Relaxed structures: Si0.375Ge0.625/Si0.34375Ge0.625Sn0.03125 on Si0.34375Ge0.625Sn0.03125(001)

Each layer is strained to the substrate's lattice, and an alloy is one quasirandom cell.

Bulk Si0.375Ge0.625, strained in its (001) plane (20 Ge and 12 Si atoms), relaxed in r2SCAN+rVV10:
32
Lattice="7.9238 0 0 0 7.9238 0 0 0 11.0585" pbc="T T T"
Si 3.987 0.004 0.671
Si 7.9 0.001 0.717
Si 0.003 3.962 0.703
Si 3.959 3.959 0.656
Si 5.933 0.025 2.04
Ge 5.932 3.936 2.04
Ge 1.992 3.993 2.045
Ge 1.992 7.894 2.047
Ge 1.984 1.985 3.432
Si 5.938 1.956 3.404
Ge 5.915 5.969 3.426
Si 2.01 5.939 3.453
Ge 3.996 1.981 4.803
Ge 7.889 1.981 4.805
Ge 0.024 5.942 4.813
Si 3.941 5.941 4.808
Ge 0.004 0.003 6.228
Ge 3.989 3.985 6.207
Ge 7.897 3.958 6.244
Ge 3.957 7.9 6.19
Ge 1.994 0.028 7.638
Ge 1.994 3.935 7.636
Si 5.93 3.969 7.614
Ge 5.929 7.915 7.615
Si 2.012 1.979 9.03
Ge 5.912 2.008 9.002
Ge 2.007 5.946 9.037
Ge 5.914 5.914 9.009
Ge 0.024 1.982 10.395
Si 3.941 1.982 10.394
Si 3.973 5.943 10.416
Ge 7.91 5.943 10.418

Bulk Si0.34375Ge0.625Sn0.03125, strained in its (001) plane (20 Ge, 11 Si and 1 Sn atoms), relaxed in r2SCAN+rVV10:
32
Lattice="7.9238 0 0 0 7.9238 0 0 0 11.1894" pbc="T T T"
Ge 0.028 0.006 0.742
Sn 3.941 0.003 0.724
Ge 0.027 3.956 0.734
Ge 3.933 3.96 0.72
Si 1.987 3.935 2.134
Ge 5.934 3.992 2.142
Si 1.9 0.027 2.21
Ge 6.026 7.891 2.218
Si 1.993 1.992 3.507
Ge 1.968 5.931 3.526
Ge 5.925 1.991 3.56
Si 5.951 5.931 3.583
Ge 0.039 2 4.897
Si 3.92 1.956 4.899
Si 7.909 5.928 4.902
Si 3.972 5.967 4.905
Si 3.935 0.002 6.261
Ge 0.029 3.988 6.282
Ge 3.936 3.958 6.262
Ge 0.025 7.902 6.28
Si 1.97 3.969 7.646
Si 2.008 7.917 7.642
Ge 5.913 0.026 7.668
Ge 5.959 3.935 7.668
Ge 1.969 1.991 9.005
Ge 1.972 5.932 9.009
Si 5.956 1.992 9.06
Ge 5.953 5.93 9.07
Ge 3.981 2.067 10.392
Ge 3.942 5.858 10.418
Ge 7.909 1.978 10.47
Ge 0.023 5.946 10.496

A superlattice of the two layers (56 Ge, 38 Si and 2 Sn atoms), relaxed in r2SCAN:
96
Lattice="7.9238 0 0 0 7.9238 0 0 0 33.3719" pbc="T T T"
Si 3.957 3.966 0.621
Si 3.98 7.921 0.642
Si 0.004 4 0.7
Si 7.905 7.89 0.68
Si 5.934 0.017 2.005
Ge 5.925 3.942 2.019
Ge 2 4.009 2.027
Ge 1.991 7.879 2.024
Ge 1.982 1.985 3.397
Si 5.94 1.952 3.371
Si 2.016 5.94 3.447
Ge 5.909 5.971 3.41
Ge 3.996 1.979 4.772
Ge 7.889 1.981 4.779
Ge 0.023 5.941 4.796
Si 3.943 5.943 4.799
Ge 0.006 0.005 6.21
Ge 3.99 3.98 6.19
Ge 7.897 3.956 6.23
Ge 3.957 7.904 6.169
Ge 1.999 0.029 7.621
Ge 1.997 3.933 7.626
Si 5.929 3.966 7.601
Ge 5.927 7.917 7.595
Si 2.017 1.974 9.021
Ge 5.909 2.004 8.987
Ge 5.91 5.917 8.993
Ge 2.012 5.95 9.027
Ge 0.023 1.97 10.374
Si 3.945 1.98 10.391
Si 3.976 5.943 10.415
Ge 7.909 5.952 10.399
Si 3.993 0.005 11.734
Si 0.003 3.959 11.716
Si 3.962 3.956 11.716
Si 7.897 0.002 11.776
Si 5.936 0.026 13.116
Ge 5.96 3.932 13.075
Ge 1.967 3.987 13.074
Ge 1.992 7.896 13.105
Ge 1.969 1.997 14.488
Si 5.958 1.974 14.469
Si 1.99 5.923 14.485
Ge 5.936 5.948 14.483
Ge 3.997 2.065 15.828
Si 3.929 5.855 15.801
Ge 7.893 1.98 15.909
Ge 0.036 5.942 15.902
Ge 0.018 3.964 17.348
Ge 3.939 3.999 17.295
Sn 3.94 7.888 17.305
Ge 0.026 7.921 17.351
Si 1.994 3.944 18.724
Ge 5.925 4.009 18.746
Si 1.905 0.022 18.807
Ge 6.018 7.879 18.817
Si 2.002 1.995 20.094
Ge 5.915 1.992 20.147
Ge 1.969 5.931 20.129
Si 5.949 5.933 20.198
Ge 0.038 2.002 21.48
Si 3.919 1.957 21.497
Si 7.91 5.928 21.508
Si 3.97 5.968 21.512
Si 3.933 0.005 22.861
Ge 0.028 3.985 22.882
Ge 3.935 3.958 22.864
Ge 0.025 7.907 22.877
Si 1.97 3.967 24.248
Si 2.008 7.919 24.241
Ge 5.911 0.028 24.269
Ge 5.957 3.934 24.272
Ge 1.969 1.99 25.606
Ge 1.973 5.934 25.609
Si 5.952 1.992 25.666
Ge 5.95 5.932 25.675
Ge 3.976 2.065 26.999
Ge 3.938 5.86 27.028
Ge 7.909 1.975 27.07
Ge 0.024 5.95 27.097
Ge 0.03 0.008 28.537
Sn 3.936 0.006 28.531
Ge 0.031 3.955 28.517
Ge 3.928 3.957 28.519
Si 1.977 3.933 29.934
Ge 5.944 3.988 29.924
Si 1.892 0.029 30.019
Ge 6.031 7.896 30.015
Si 1.98 1.995 31.318
Ge 1.959 5.928 31.329
Ge 5.938 2.001 31.358
Si 5.96 5.923 31.359
Ge 0.036 2.004 32.74
Si 3.925 1.979 32.683
Si 3.986 5.945 32.675
Si 7.896 5.923 32.716
